Relaxed structures: P4/mmm TiAl(110) on P42/mnm ZnSb2O6(100)

5 cells of TiAl(110) on 2 of ZnSb2O6(100), with [2-21] along [001]; the film is strained by +4.9% and +2.7% in the plane and −3.5% along its normal. The learned potential PET-MAD placed the film on the substrate, for up to three pairs of terminations. DFT then relaxed up to 6 Å on each side of the interface, with the rest of the substrate held and the rest of the film rigid, and the same atoms of each slab alone.

The interface (30 Al, 96 O, 32 Sb, 30 Ti and 16 Zn atoms), relaxed in r2SCAN+rVV10:
204
Lattice="0 9.299 0 -9.3351 0 0 0 0 43.2" pbc="T T F"
O -6.393 2.947 6.737
O -1.725 2.947 6.737
O -6.387 6.352 6.738
O -1.719 6.352 6.738
O -6.223 0 6.899
O -1.555 0 6.899
Zn -6.763 4.65 7.576
Zn -2.095 4.65 7.576
Sb -6.948 1.566 7.886
Sb -2.281 1.566 7.886
Sb -6.947 7.731 7.886
Sb -2.28 7.731 7.886
O -8.048 0 8.601
O -3.381 0 8.601
O -8.093 3.003 8.68
O -3.426 3.003 8.68
O -8.093 6.295 8.678
O -3.425 6.295 8.678
O -5.625 4.65 9.304
O -0.957 4.65 9.304
O -5.669 1.577 9.35
O -1.002 1.577 9.35
O -5.67 7.724 9.351
O -1.003 7.724 9.351
Zn -9.304 0.002 10.239
Zn -4.637 0.002 10.239
Sb -4.685 3.098 10.185
Sb -0.017 3.098 10.185
Sb -4.685 6.203 10.184
Sb -0.017 6.203 10.184
O -8.39 1.612 11.107
O -3.723 1.612 11.107
O -8.449 4.651 11.056
O -3.781 4.651 11.056
O -8.39 7.689 11.107
O -3.722 7.689 11.107
O -6.064 3.051 11.619
O -1.397 3.051 11.619
O -6.064 6.248 11.62
O -1.396 6.248 11.62
O -6.107 0.001 11.662
O -1.44 0.001 11.662
Sb -7.001 1.559 12.537
Sb -2.334 1.559 12.537
Zn -7.001 4.65 12.537
Zn -2.334 4.65 12.537
Sb -7.001 7.74 12.537
Sb -2.334 7.74 12.537
O -7.886 0 13.421
O -3.218 0 13.421
O -7.931 3.04 13.467
O -3.264 3.04 13.467
O -7.931 6.259 13.467
O -3.264 6.259 13.467
O -5.598 1.609 13.941
O -0.93 1.609 13.941
O -5.598 7.689 13.941
O -0.93 7.689 13.941
O -5.552 4.65 13.986
O -0.885 4.65 13.986
Zn -4.668 0 14.871
Zn 0 0 14.871
Sb -4.668 3.091 14.871
Sb 0 3.091 14.871
Sb -4.668 6.208 14.871
Sb 0 6.208 14.871
O -8.405 1.609 15.801
O -3.737 1.609 15.801
O -8.45 4.65 15.755
O -3.783 4.65 15.755
O -8.405 7.689 15.801
O -3.737 7.689 15.801
O -6.117 0 16.32
O -1.449 0 16.32
O -6.071 3.04 16.274
O -1.404 3.04 16.274
O -6.071 6.259 16.274
O -1.404 6.259 16.274
Sb -7.001 1.559 17.204
Sb -2.334 1.559 17.204
Zn -7.001 4.65 17.204
Zn -2.334 4.65 17.204
Sb -7.001 7.74 17.204
Sb -2.334 7.74 17.204
O -7.886 0 18.089
O -3.218 0 18.089
O -7.931 3.04 18.134
O -3.264 3.04 18.134
O -7.931 6.259 18.134
O -3.264 6.259 18.134
O -5.598 1.609 18.608
O -0.93 1.609 18.608
O -5.598 7.689 18.608
O -0.93 7.689 18.608
O -5.552 4.65 18.654
O -0.885 4.65 18.654
Zn -4.668 0 19.538
Zn 0 0 19.538
Sb -4.668 3.091 19.538
Sb 0 3.091 19.538
Sb -4.668 6.208 19.538
Sb 0 6.208 19.538
O -8.431 1.616 20.518
O -3.763 1.611 20.52
O -8.463 4.651 20.458
O -3.787 4.652 20.45
O -8.427 7.694 20.512
O -3.762 7.704 20.495
O -1.401 6.262 20.948
O -6.152 0.017 20.968
O -1.436 0.033 21.028
O -6.055 3.057 20.974
O -1.416 3.054 20.979
O -6.069 6.248 20.951
Sb -2.333 7.757 21.84
Sb -6.997 1.578 21.878
Sb -2.361 1.585 21.91
Zn -2.313 4.65 21.855
Zn -6.987 4.653 21.877
Sb -6.98 7.745 21.856
O -7.845 -0.001 22.834
O -3.169 6.263 22.841
O -7.858 3.046 22.905
O -3.27 3.031 22.95
O -7.855 6.284 22.879
O -3.163 9.289 22.87
O -0.886 7.7 23.248
O -5.516 7.751 23.211
O -5.602 1.523 23.313
O -5.461 4.695 23.341
O -0.933 1.68 23.352
O -0.895 4.684 23.397
Zn -0.12 0.04 23.914
Sb -9.329 6.251 24.235
Sb -4.611 6.279 24.179
Sb -4.734 3.03 24.29
Zn -4.665 9.279 24.316
Sb -9.306 3.141 24.356
O -1.973 2.801 25.683
O -1.837 7.021 25.74
O -6.64 7.867 25.701
O -0.102 0.029 25.892
O -6.865 5.042 25.967
Al -2.727 4.08 26.731
Ti -3.39 7.177 26.71
Ti -1.393 1.419 26.808
Ti -7.553 8.959 26.78
Al -4.426 0.61 26.857
Ti -5.606 3.744 26.87
Ti -8.605 5.191 26.907
Al -6.28 6.526 26.887
Al -0.803 7.952 26.946
Al -8.067 2.432 27.288
O -1.165 4.778 27.336
Al -3.523 2.458 28.748
Ti -0.728 3.405 28.821
Ti -4.452 5.338 28.77
Al -1.586 6.118 28.766
Al -5.346 8.099 28.831
Ti -2.589 8.939 28.822
Ti -6.221 1.468 28.871
Ti -8.184 7.155 28.861
Al -9.112 0.593 29.011
Al -7.209 4.312 29.039
Al -2.57 4.328 30.719
Al -4.418 0.597 30.764
Ti -1.676 1.553 30.811
Al -8.156 2.448 30.756
Ti -5.317 3.384 30.79
Ti -9.133 5.241 30.803
Al -6.284 6.206 30.778
Ti -3.509 7.096 30.796
Al -0.724 8.032 30.781
Ti -7.2 8.965 30.827
Al -9.1 0.603 32.675
Ti -6.298 1.53 32.677
Al -3.499 2.463 32.675
Ti -0.697 3.39 32.677
Al -7.233 4.323 32.675
Ti -4.431 5.25 32.677
Al -1.632 6.183 32.675
Ti -8.165 7.11 32.677
Al -5.366 8.043 32.675
Ti -2.564 8.97 32.677
Al -4.434 0.605 34.61
Ti -1.632 1.534 34.56
Al -8.168 2.465 34.61
Ti -5.366 3.394 34.56
Al -2.567 4.324 34.61
Ti -9.1 5.254 34.56
Al -6.301 6.184 34.61
Ti -3.499 7.114 34.56
Al -0.7 8.044 34.61
Ti -7.233 8.974 34.56
Ti -6.306 1.531 36.448
Ti -0.705 3.391 36.448
Ti -4.439 5.251 36.448
Ti -8.173 7.11 36.448
Ti -2.571 8.97 36.448
Al -9.103 0.605 36.476
Al -3.502 2.465 36.476
Al -7.236 4.325 36.476
Al -1.635 6.185 36.476
Al -5.369 8.044 36.476

The strained slab of P4/mmm TiAl(110) alone (30 Al and 30 Ti atoms), relaxed in r2SCAN+rVV10:
60
Lattice="0 9.299 0 -9.3351 0 0 0 0 23.04" pbc="T T F"
Al -4.413 0.691 6.798
Ti -1.613 1.62 6.817
Al -8.146 2.55 6.798
Ti -5.346 3.48 6.817
Al -2.546 4.41 6.798
Ti -9.082 5.338 6.817
Al -6.28 6.27 6.798
Ti -3.48 7.198 6.817
Al -0.679 8.13 6.798
Ti -7.214 9.058 6.817
Al -9.08 0.69 8.628
Al -3.479 2.55 8.628
Al -7.213 4.41 8.628
Al -1.612 6.27 8.628
Al -5.346 8.13 8.628
Ti -6.279 1.62 8.693
Ti -0.678 3.48 8.693
Ti -4.413 5.34 8.693
Ti -8.146 7.2 8.693
Ti -2.545 9.059 8.693
Al -4.412 0.69 10.57
Ti -1.612 1.62 10.581
Al -8.146 2.55 10.57
Ti -5.346 3.48 10.582
Al -2.545 4.41 10.57
Ti -9.08 5.34 10.581
Al -6.279 6.27 10.57
Ti -3.479 7.199 10.581
Al -0.678 8.13 10.57
Ti -7.213 9.059 10.581
Al -9.08 0.692 12.459
Ti -6.278 1.619 12.462
Al -3.479 2.552 12.459
Ti -0.677 3.479 12.462
Al -7.213 4.412 12.459
Ti -4.411 5.338 12.462
Al -1.612 6.271 12.459
Ti -8.145 7.198 12.462
Al -5.346 8.131 12.459
Ti -2.544 9.058 12.462
Ti -1.611 1.623 14.344
Ti -5.345 3.483 14.344
Ti -9.079 5.342 14.344
Ti -3.478 7.202 14.344
Ti -7.212 9.062 14.344
Al -4.413 0.693 14.395
Al -8.147 2.553 14.395
Al -2.546 4.413 14.395
Al -6.28 6.272 14.395
Al -0.679 8.132 14.395
Ti -6.285 1.619 16.233
Ti -0.684 3.479 16.233
Ti -4.418 5.339 16.233
Ti -8.152 7.199 16.233
Ti -2.551 9.059 16.233
Al -9.082 0.694 16.261
Al -3.481 2.553 16.261
Al -7.215 4.413 16.261
Al -1.614 6.273 16.261
Al -5.348 8.133 16.261
